Relaxed surfaces of MoNi4As2 (P42/mnm)

Miller indices refer to the conventional cell with roughly a = 6.9 Å, c = 3.6 Å. A slab's termination, or an adsorbate's site, needn't be the most stable one. Unless it was free, the lattice is the bulk crystal's, which may come from another functional.

A (101) slab (32 As, 16 Mo and 64 Ni atoms), relaxed in r2SCAN:
112
Lattice="7.8162 0 0 0 13.828 0 0 0 27.4786" pbc="T T F"
As 4.16 4.779 7.641
As 4.16 11.693 7.641
As 0.187 5.24 7.942
As 0.187 12.154 7.942
Mo 6.236 3.451 8.346
Ni 3.619 6.89 8.326
Mo 6.236 10.365 8.346
Ni 3.619 13.804 8.326
Ni 3.451 2.69 8.47
Ni 3.451 9.604 8.47
Ni 0.946 3.144 8.581
Ni 0.946 10.058 8.581
Ni 7.341 1.319 9.096
Ni 2.353 4.975 9.116
Ni 5.965 5.942 9.086
Ni 7.341 8.233 9.096
Ni 2.353 11.889 9.116
Ni 5.965 12.856 9.086
As 1.789 1.093 9.173
As 1.789 8.007 9.173
As 5.108 1.366 9.309
As 5.108 8.28 9.309
Ni 4.485 4.211 10.035
Ni 4.485 11.125 10.035
Ni 0.437 6.225 10.059
Ni 0.437 13.139 10.059
Mo 7.214 3.65 10.582
Mo 7.214 10.564 10.582
Ni 2.432 2.862 10.724
Ni 2.432 9.776 10.724
Mo 3.478 6.865 10.889
Mo 3.478 13.779 10.889
Ni 6.291 0.569 11.161
Ni 6.291 7.483 11.161
As 1.691 4.896 11.428
As 1.691 11.81 11.428
As 5.598 5.427 11.542
As 5.598 12.341 11.542
Ni 0.864 1.22 11.631
Ni 0.864 8.134 11.631
Ni 4.777 2.37 11.676
Ni 4.777 9.284 11.676
Ni 3.693 4.554 12.448
Ni 3.693 11.468 12.448
Ni 7.691 5.802 12.474
Ni 7.691 12.716 12.474
As 2.852 1.629 12.757
As 6.864 2.089 12.759
As 2.852 8.543 12.757
As 6.864 9.003 12.759
Ni 2.197 6.338 13.245
Ni 2.197 13.252 13.245
Ni 6.056 4.122 13.352
Ni 6.056 11.036 13.352
Mo 5.012 0.077 13.694
Mo 5.012 6.991 13.694
Mo 1.281 3.534 13.785
Mo 1.281 10.448 13.785
Ni 0.237 0.665 14.126
Ni 0.237 7.579 14.126
Ni 4.096 2.881 14.234
Ni 4.096 9.795 14.234
As 3.441 5.086 14.721
As 7.245 5.546 14.72
As 3.441 12 14.721
As 7.245 12.46 14.72
Ni 2.6 1.097 15.03
Ni 6.418 2.345 15.005
Ni 2.6 8.011 15.03
Ni 6.418 9.259 15.005
Ni 5.429 4.677 15.848
Ni 1.516 5.827 15.802
Ni 5.429 11.591 15.848
Ni 1.516 12.741 15.802
As 0.695 1.97 15.937
As 0.695 8.884 15.937
As 4.602 1.439 16.05
As 4.602 8.353 16.05
Ni 0.003 4.026 16.318
Ni 0.003 10.94 16.318
Mo 2.815 3.408 16.589
Mo 2.815 10.322 16.589
Ni 3.861 6.319 16.754
Ni 3.861 13.233 16.754
Mo 6.896 0.193 16.897
Mo 6.896 7.107 16.897
Ni 1.808 0.754 17.443
Ni 5.856 2.768 17.42
Ni 1.808 7.668 17.443
Ni 5.856 9.682 17.42
As 1.185 4.823 18.17
As 1.185 11.737 18.17
As 4.504 4.55 18.305
As 4.504 11.464 18.305
Ni 3.94 1.518 18.362
Ni 0.328 2.485 18.393
Ni 6.768 4.776 18.383
Ni 3.94 8.432 18.362
Ni 0.328 9.399 18.393
Ni 6.768 11.69 18.383
Ni 5.347 6.601 18.898
Ni 5.347 13.515 18.898
Ni 2.843 6.147 19.008
Ni 2.843 13.061 19.008
Mo 0.057 6.908 19.133
Mo 0.057 13.822 19.133
Ni 2.674 3.433 19.153
Ni 2.674 10.347 19.153
As 6.106 1.783 19.537
As 6.106 8.697 19.537
As 2.133 1.322 19.837
As 2.133 8.236 19.837

A (101) slab (16 As, 8 Mo and 32 Ni atoms), relaxed in r2SCAN with the first 20 atoms held:
56
Lattice="6.914 0 0 0 7.8162 0 0 0 27.0586" pbc="T T F"
Mo 0 3.4 11.428
Mo 3.457 7.308 11.428
Ni 4.055 2.408 11.952
Ni 6.316 6.316 11.952
As 1.959 1.668 12.342
As 1.498 5.576 12.342
Ni 5.792 0.871 12.762
Ni 4.579 4.779 12.762
Ni 2.335 3.722 13.319
Ni 1.122 7.63 13.319
As 5.416 2.925 13.739
As 4.955 6.833 13.739
Ni 0.598 2.185 14.13
Ni 2.859 6.093 14.13
Mo 3.457 1.193 14.653
Mo 0 5.101 14.653
Ni 6.316 0.2 15.176
Ni 4.055 4.108 15.176
As 1.959 3.368 15.566
As 1.498 7.276 15.566
As 5.244 3.103 7.308
As 5.127 7.011 7.308
As 1.907 1.051 8.019
Ni 2.943 3.15 8.046
As 1.55 4.959 8.019
Ni 0.514 7.058 8.046
Ni 4.568 1.159 8.329
Ni 5.803 5.067 8.329
Mo 0.369 2.891 8.985
Mo 3.088 6.8 8.985
Ni 4.738 3.218 9.664
Ni 5.633 7.126 9.664
Ni 2.796 1.625 10.045
Ni 0.661 5.533 10.045
As 5.585 1.315 10.539
As 4.786 5.223 10.539
Ni 0.873 0.307 10.588
Ni 2.584 4.215 10.588
Ni 5.882 2.515 16.007
Ni 4.489 6.423 16.007
Ni 1.237 1.459 16.598
Ni 2.22 5.367 16.598
As 4.819 0.618 17
As 5.552 4.526 17
Mo 3.452 2.634 17.424
Mo 0.005 6.542 17.424
Ni 0.732 3.749 17.814
Ni 2.725 7.657 17.814
Ni 6.489 1.509 18.294
Ni 3.882 5.417 18.294
Ni 5.187 3.394 18.96
Ni 5.184 7.302 18.96
Ni 1.803 1.861 19.059
Ni 1.654 5.769 19.059
As 2.819 3.853 19.631
As 0.638 7.761 19.631

A (111) slab (16 As, 8 Mo and 32 Ni atoms), relaxed in r2SCAN with the first 21 atoms held:
56
Lattice="7.8162 0 0 1.7002 7.629 0 0 0 26.0481" pbc="T T F"
Ni 5.123 1.449 10.947
Ni 2.529 4.685 10.947
As 4.383 3.514 11.479
Mo 2.208 1.77 11.674
As 8.291 3.931 11.674
As 5.641 7.238 11.674
As 0.033 0.026 11.868
Ni 7.108 2.091 12.401
Ni 3.587 6.484 12.401
Ni 9.032 5.666 12.913
Ni 7.495 7.583 12.913
Mo 6.116 4.903 13.135
Ni 4.737 2.223 13.356
Ni 3.2 4.14 13.356
Ni 3.423 0.086 13.869
Ni 0.829 3.322 13.869
As 2.683 2.151 14.401
Mo 0.508 0.407 14.596
As 6.591 2.568 14.596
As 3.941 5.875 14.596
As 7.849 6.292 14.791
As 5.631 4.514 7.813
As 1.237 0.991 8.048
Ni 6.964 2.442 8.064
Ni 3.898 6.266 8.064
Mo 8.783 7.041 8.265
Ni 7.8 4.712 8.382
Ni 6.295 6.589 8.382
As 5.193 1.106 8.489
As 2.209 4.829 8.489
Mo 4.007 3.212 9.095
Ni 3.059 0.736 9.462
Ni 1.384 2.826 9.462
Ni 7.39 1.236 10.031
Ni 2.814 6.944 10.031
Ni 6.521 3.666 10.277
Ni 4.996 5.568 10.277
Mo 7.833 6.28 10.457
Ni 5.487 0.753 15.361
Ni 1.929 5.191 15.361
Mo 4.474 3.587 15.762
Ni 7.299 4.273 15.896
Ni 5.759 6.195 15.896
Ni 3.209 0.968 16.306
Ni 1.643 2.921 16.306
Ni 7.505 1.393 16.893
Ni 2.992 7.022 16.893
Mo 8.16 6.542 17.248
As 5.225 1.221 17.626
As 2.329 4.834 17.626
Ni 5.989 3.289 17.712
Ni 4.513 5.13 17.712
As 1.679 1.346 18.071
Ni 8.244 3.791 18.158
Ni 5.493 7.222 18.158
As 6.581 5.276 18.811

A (210) slab (32 As, 16 Mo and 64 Ni atoms), relaxed in r2SCAN with the first 42 atoms held:
112
Lattice="7.2908 0 0 0 15.4602 0 0 0 27.0138" pbc="T T F"
As 1.823 4.174 11.291
As 5.468 4.174 11.291
As 0 11.492 11.497
As 3.645 11.492 11.497
Ni 0 9.243 11.686
Ni 3.645 9.243 11.686
Mo 0 6.184 11.961
Mo 3.645 6.184 11.961
Ni 0 3.125 12.236
Ni 3.645 3.125 12.236
As 0 0.876 12.425
As 3.645 0.876 12.425
As 1.823 8.194 12.631
As 5.468 8.194 12.631
Ni 1.823 14.951 12.697
Ni 5.468 14.951 12.697
Ni 0 13.178 12.997
Ni 3.645 13.178 12.997
Ni 1.823 1.821 13.474
Ni 5.468 1.821 13.474
Ni 1.823 4.363 13.54
Ni 5.468 4.363 13.54
Mo 1.823 10.822 13.507
Mo 5.468 10.822 13.507
Ni 0 8.466 14.017
Ni 3.645 8.466 14.017
Ni 1.823 6.694 14.317
Ni 5.468 6.694 14.317
As 1.823 13.45 14.383
As 5.468 13.45 14.383
As 0 5.308 14.589
As 3.645 5.308 14.589
Ni 0 3.059 14.778
Ni 3.645 3.059 14.778
Mo 0 0 15.053
Mo 3.645 0 15.053
Ni 0 12.401 15.328
Ni 3.645 12.401 15.328
As 0 10.152 15.517
As 3.645 10.152 15.517
As 1.823 2.01 15.723
As 5.468 2.01 15.723
As 3.662 2.989 7.233
As 7.275 2.989 7.233
Ni 1.823 4.307 7.743
Mo 5.468 7.629 7.844
Ni 4.15 5.24 7.864
Ni 6.786 5.24 7.864
As 5.468 10.189 7.883
Ni 1.823 1.939 8.145
As 1.823 10.879 8.103
Ni 5.468 3.228 8.579
Ni 4.074 1.071 8.81
Ni 6.862 1.071 8.81
As 1.823 15.278 8.891
Ni 0.047 9.439 9.047
Ni 3.598 9.439 9.047
Mo 4.069 12.098 9.091
Mo 6.868 12.098 9.091
Ni 1.823 13.099 9.058
As 0.076 7.069 9.241
As 3.569 7.069 9.241
As 5.468 14.444 9.21
Ni 1.823 5.658 9.615
Ni 0.324 3.387 9.67
Ni 3.322 3.387 9.67
Ni 5.468 5.672 9.756
Ni 1.823 8.064 10.344
Ni 5.468 7.966 10.411
Ni 1.823 10.603 10.381
Ni 5.468 10.427 10.485
Ni 0.099 14.703 10.557
Ni 3.546 14.703 10.557
Mo 1.823 1.542 10.693
Mo 5.468 1.701 10.69
Ni 5.468 12.993 11.166
Ni 1.823 12.928 11.379
Ni 5.468 8.716 15.634
Ni 1.823 8.652 15.848
Mo 1.823 4.483 16.323
Mo 5.468 4.642 16.321
Ni 3.745 6.942 16.457
Ni 7.192 6.942 16.457
Ni 1.823 11.217 16.529
Ni 5.468 11.042 16.633
Ni 1.823 13.679 16.603
Ni 5.468 13.58 16.67
Ni 1.823 0.512 17.258
Ni 3.969 2.798 17.343
Ni 6.967 2.798 17.343
Ni 5.468 0.526 17.398
As 1.823 7.201 17.803
As 3.722 14.575 17.772
As 7.214 14.575 17.772
Mo 0.423 9.546 17.923
Mo 3.222 9.546 17.923
Ni 5.468 8.546 17.956
Ni 3.693 12.206 17.967
Ni 7.243 12.206 17.967
As 5.468 6.366 18.123
Ni 0.429 5.113 18.203
Ni 3.217 5.113 18.203
Ni 1.823 2.956 18.435
Ni 5.468 4.245 18.869
As 5.468 10.765 18.911
Ni 0.505 0.944 19.15
Ni 3.141 0.944 19.15
As 1.823 11.455 19.131
Mo 1.823 14.015 19.169
Ni 5.468 1.877 19.27
As 0.016 3.196 19.781
As 3.629 3.196 19.781

A (211) slab (20 As, 10 Mo and 40 Ni atoms), relaxed in r2SCAN with the first 22 atoms held:
70
Lattice="7.8162 0 0 -3.4004 9.455 0 0 0 25.5929" pbc="T T F"
As 2.683 0.152 10.792
Ni 4.094 3.982 11.056
As 3.191 9.271 11.106
Ni 5.408 1.791 11.229
Ni 1.723 4.151 12.006
As 0.54 6.126 12.128
Ni 3.037 1.96 12.179
As 4.448 5.789 12.443
Ni -1.514 7.068 12.587
Ni 1.5 0.137 12.771
Mo -1.193 4.071 12.796
Ni 3.931 8.004 12.821
Mo 1.015 8.798 12.796
Ni 6.945 1.073 13.006
As 0.983 2.352 13.15
Ni 2.394 6.181 13.414
As 4.891 2.015 13.464
Ni 3.708 3.991 13.587
Ni 0.023 6.35 14.364
Ni 1.337 4.16 14.537
As -1.16 8.326 14.486
As 2.748 7.989 14.801
As 4.229 2.764 6.898
As 0.023 1.482 7.354
Ni 3.941 0.566 7.51
Ni 2.059 2.558 7.772
As 0.584 7.675 7.879
Ni -0.286 3.604 8.209
Ni 1.379 5.289 8.185
Ni 2.744 7.126 8.237
Ni -0.934 6.005 8.312
Mo 4.145 4.661 8.49
As 4.952 7.189 8.475
Mo -1.549 9.448 8.487
Ni 5.737 1.885 8.566
Ni 3.707 9.28 8.784
Ni 3.508 1.929 9.597
Ni 1.416 9.096 9.658
As 2.141 3.846 9.753
Mo 0.576 1.768 10.049
As 6.087 3.624 10.022
Ni 0.121 4.877 10.28
Ni -0.195 7.387 10.283
Ni 5.573 5.89 10.422
Mo 2.687 6.527 10.631
Ni -2.649 8.294 10.625
Mo 2.744 1.614 14.962
Ni -3.137 9.302 14.968
Ni -0.142 2.251 15.171
Ni 5.626 0.754 15.31
Ni 5.31 3.265 15.313
Mo 4.855 6.373 15.544
As -0.656 4.518 15.57
As 3.29 4.295 15.84
Ni 0.615 8.501 15.935
Ni 1.923 6.213 15.996
Ni -1.677 8.316 16.809
Ni -0.306 6.256 17.027
As 0.479 0.952 17.118
Mo 1.287 3.48 17.103
Mo 3.58 8.149 17.106
Ni 6.365 2.136 17.281
Ni 2.688 1.015 17.356
Ni 4.052 2.852 17.408
Ni 5.717 4.537 17.384
As 4.847 0.467 17.714
Ni 3.372 5.583 17.821
Ni 1.49 7.575 18.083
As 5.408 6.659 18.239
As 1.202 5.377 18.695
